Relaxed crystal structures

Pd2TeSe (P-6m2), relaxed in r2SCAN:
{"group": "P-6m2", "cell": {"a": 4.022, "c": 5.741}, "sites": [["Pd", "2g", 0, 0, 0.2462], ["Se", "1c", "1/3", "2/3", 0], ["Te", "1f", "2/3", "1/3", 0.5]]}

Rh2Te (I4/mmm), relaxed in r2SCAN:
{"group": "I4/mmm", "cell": {"a": 4.159, "c": 6.274}, "sites": [["Rh", "4d", 0, 0.5, 0.25], ["Te", "2a", 0, 0, 0]]}

Ag2Te3 (R-3m), relaxed in r2SCAN:
{"group": "R-3m", "cell": {"a": 4.194, "c": 25.49}, "sites": [["Ag", "6c", 0, 0, 0.3982], ["Te", "3a", 0, 0, 0], ["Te", "6c", 0, 0, 0.2075]]}

PdPtTe2 (P-3m1), relaxed in r2SCAN:
{"group": "P-3m1", "cell": {"a": 4.193, "c": 5.743}, "sites": [["Pt", "1a", 0, 0, 0], ["Pd", "1b", 0, 0, 0.5], ["Te", "2d", "1/3", "2/3", 0.2398]]}

Pd6Te5Se (P-62m), relaxed in r2SCAN:
{"group": "P-62m", "cell": {"a": 7.156, "c": 5.737}, "sites": [["Pd", "6i", 0.3281, 0, 0.249], ["Se", "1a", 0, 0, 0], ["Te", "2c", "1/3", "2/3", 0], ["Te", "3g", 0.6638, 0, 0.5]]}
